Relaxed crystal structures

GeSb (C2/m), relaxed in r2SCAN+rVV10:
{"group": "C2/m", "cell": {"a": 16.386, "b": 4.131, "c": 10.156, "beta": 100.24}, "sites": [["Ge", "4i", 0.1276, 0, 0.9179], ["Ge", "4i", 0.2399, 0, 0.7883], ["Ge", "4i", 0.5643, 0, 0.5836], ["Sb", "4i", 0.5288, 0, 0.832], ["Sb", "4i", 0.1592, 0, 0.5378], ["Sb", "4i", 0.1559, 0, 0.184]]}

GeTe4 (I-42d), relaxed in r2SCAN+rVV10:
{"group": "I-42d", "cell": {"a": 8.686, "c": 9.275}, "sites": [["Ge", "4a", 0, 0, 0], ["Te", "16e", 0.2298, 0.0988, 0.1609]]}

Ge2Te3 (P63/mcm), no spin, relaxed in r2SCAN+rVV10:
{"group": "P6_3/mcm", "cell": {"a": 7.016, "c": 15.919}, "sites": [["Ge", "8h", "1/3", "2/3", 0.172], ["Te", "12k", 0.318, 0, 0.1099]]}

Ge2Te3 (C2), no spin, relaxed in r2SCAN+rVV10:
{"group": "C2", "cell": {"a": 7.675, "b": 12.162, "c": 7.499, "beta": 74.95}, "sites": [["Ge", "4c", 0.1638, 0, 0.9442], ["Ge", "4c", -0.0505, 0.3173, 0.167], ["Te", "4c", 0.2686, -0.0016, 0.2483], ["Te", "4c", 0.2701, 0.1586, 0.7061], ["Te", "4c", 0.2502, 0.8261, 0.7372]]}

Ge2Te3 (C2), relaxed in r2SCAN+rVV10:
{"group": "C2", "cell": {"a": 7.675, "b": 12.162, "c": 7.499, "beta": 74.96}, "sites": [["Ge", "4c", 0.1638, 0, 0.9442], ["Ge", "4c", -0.0505, 0.3173, 0.1669], ["Te", "4c", 0.2686, -0.0016, 0.2483], ["Te", "4c", 0.2701, 0.1586, 0.7061], ["Te", "4c", 0.2502, 0.8261, 0.7372]]}

GeTe2 (Pna21), no spin, relaxed in r2SCAN+rVV10:
{"group": "Pna2_1", "cell": {"a": 6.938, "b": 8.532, "c": 6.774}, "sites": [["Ge", "4a", 0.0778, 0.1243, 0.378], ["Te", "4a", 0.0748, 0.1374, -0.0079], ["Te", "4a", 0.0735, 0.621, 1.0193]]}

GeSe (Pnma), no spin, relaxed in r2SCAN+rVV10:
{"group": "Pnma", "cell": {"a": 10.957, "b": 3.798, "c": 4.547}, "sites": [["Ge", "4c", 0.1242, 0.25, 0.1164], ["Se", "4c", 0.8518, 0.25, 0.5104]]}
